Relaxed structures: ZnTa2O6

In ZnTa2O6, one Ta atom in 8 was replaced by Na or Bi. All runs used one cell of 36 atoms, in which the atoms and the lattice relaxed.

Na substituting for Ta in ZnTa2O6 (P42/mnm), 1 in 8, spin-polarized, relaxed in r2SCAN:
36
Lattice="-4.7883 -4.7883 0 4.7244 -4.7244 0.0437 0.0747 4.7136 9.2927" pbc="T T T"
O -1.561 -6.231 0.054
O 1.442 -3.228 0.054
O 1.199 -1.2 1.056
O 3.855 -3.855 1.448
Ta -2.451 -2.338 1.523
O 0.883 -5.672 1.635
O -0.986 -3.803 1.614
Ta 2.584 -2.585 1.692
O -1.441 -6.178 3.01
O 1.389 -3.348 3.01
Na 0.205 -0.205 3.047
Ta -0.095 -4.694 3.084
O -3.226 -3.232 3.054
O -1.557 -1.563 3.054
O 0.835 -5.624 4.666
O -0.93 -3.859 4.665
Zn -2.42 -2.369 4.667
Zn 2.401 -2.401 4.787
O -0.948 0.947 4.844
O 1.03 -1.031 4.941
Ta 0.01 -0.01 6.11
Ta -0.017 -4.772 6.206
O -1.421 -1.437 6.328
O 1.437 1.421 6.328
O 1.367 -3.372 6.408
O 3.372 -1.367 6.408
O -3.785 -1.004 7.601
O -1 -3.789 7.681
Ta -2.382 -2.407 7.682
O -0.945 0.944 7.719
Ta 2.376 -2.377 7.802
O 0.957 -0.957 7.785
Zn 0.021 -4.81 9.247
O 1.491 -3.298 9.331
O 3.297 -1.491 9.331
Zn -0.007 0.006 9.27

Na substituting for Ta in ZnTa2O6 (P42/mnm), 1 in 8, spin-polarized, relaxed in PBEsol:
36
Lattice="-4.7873 -4.7873 0 4.7285 -4.7285 0.034 0.0628 4.7245 9.252" pbc="T T T"
O 1.423 -8.019 0.035
O 3.231 -6.211 0.035
O 1.141 -1.142 1.149
O 3.819 -3.82 1.391
Ta -2.436 -2.352 1.532
O 0.896 -5.684 1.628
O -0.984 -3.803 1.601
Ta 2.539 -2.54 1.636
O -1.44 -6.171 2.976
O 1.383 -3.348 2.976
Na 0.148 -0.148 3.035
Ta -0.082 -4.706 3.063
O -3.232 -3.236 3.058
O -1.552 -1.556 3.058
O 0.843 -5.631 4.634
O -0.924 -3.863 4.643
Zn -2.41 -2.378 4.652
Zn 2.392 -2.393 4.732
O -0.97 0.969 4.828
O 1.03 -1.031 4.905
Ta 0.007 -0.007 6.07
Ta -0.012 -4.776 6.174
O -1.424 -1.433 6.283
O 1.432 1.423 6.283
O 1.362 -3.374 6.383
O 3.373 -1.363 6.383
O -0.995 -3.793 7.635
O -3.784 -1.004 7.581
Ta -2.378 -2.409 7.674
O 0.957 -0.958 7.73
O -0.945 0.944 7.681
Ta 2.387 -2.388 7.763
Zn -4.699 -0.089 9.188
Zn 0.006 -0.006 9.223
O -1.482 -1.502 9.264
O 1.502 1.482 9.264

Bi substituting for Ta in ZnTa2O6 (P42/mnm), 1 in 8, relaxed in r2SCAN:
36
Lattice="-4.76 -4.76 0 4.7482 -4.7482 0 0.0059 4.7541 9.2606" pbc="T T T"
Zn -0.006 -4.754 0.035
O 3.773 -3.773 1.507
Ta -2.38 -2.38 1.517
Ta 2.374 -2.374 1.537
O 0.975 -0.975 1.507
O 0.961 -5.721 1.638
O -0.973 -3.787 1.638
O -1.417 -6.165 2.964
O -3.298 -3.298 3.02
O 1.405 -3.343 2.964
O -1.462 -1.462 3.02
Ta -0.006 -4.754 3.071
Bi 0 0 3.075
O 0.884 -5.644 4.627
O -0.896 -3.864 4.627
Zn 2.374 -2.374 4.631
Zn -2.38 -2.38 4.657
O 0.928 -0.928 4.722
O -0.928 0.928 4.722
Ta -0.006 -4.754 6.178
O 1.398 -3.35 6.296
O -1.406 -1.406 6.295
O 3.35 -1.398 6.296
Ta 0 0 6.257
O 1.406 1.406 6.295
O -0.976 -3.784 7.602
O -3.784 -0.976 7.602
O 0.972 -0.972 7.646
O -0.972 0.972 7.646
Ta -2.38 -2.38 7.708
Ta 2.374 -2.374 7.694
Zn -0.006 -4.754 9.212
O -1.481 -1.481 9.248
O 1.481 1.481 9.248
O 1.482 -3.267 9.256
O 3.267 -1.482 9.256

Bi substituting for Ta in ZnTa2O6 (P42/mnm), 1 in 8, relaxed in PBEsol:
36
Lattice="-4.7636 -4.7636 0 4.7512 -4.7512 0 0.0062 4.7574 9.2307" pbc="T T T"
Zn -0.006 -4.757 0.038
O 3.774 -3.774 1.487
Ta -2.382 -2.382 1.509
Ta 2.376 -2.376 1.533
O 0.977 -0.977 1.487
O 0.962 -5.725 1.631
O -0.974 -3.789 1.631
O -1.417 -6.168 2.954
O -3.296 -3.296 3.015
O 1.405 -3.346 2.954
O -1.468 -1.468 3.015
Ta -0.006 -4.757 3.06
Bi 0 0 3.064
O 0.886 -5.649 4.611
O -0.898 -3.865 4.611
Zn -2.382 -2.382 4.648
Zn 2.376 -2.376 4.616
O 0.933 -0.933 4.716
O -0.933 0.933 4.716
Ta -0.006 -4.757 6.157
Ta 0 0 6.243
O 1.398 -3.353 6.276
O -1.406 -1.406 6.276
O 3.353 -1.398 6.276
O 1.406 1.406 6.276
O -0.978 -3.785 7.576
O -3.785 -0.978 7.576
O 0.974 -0.974 7.625
O -0.974 0.974 7.625
Ta -2.382 -2.382 7.684
Ta 2.376 -2.376 7.668
Zn -0.006 -4.757 9.175
O 1.481 -3.271 9.225
O -1.479 -1.479 9.218
O 3.271 -1.481 9.225
O 1.479 1.479 9.218
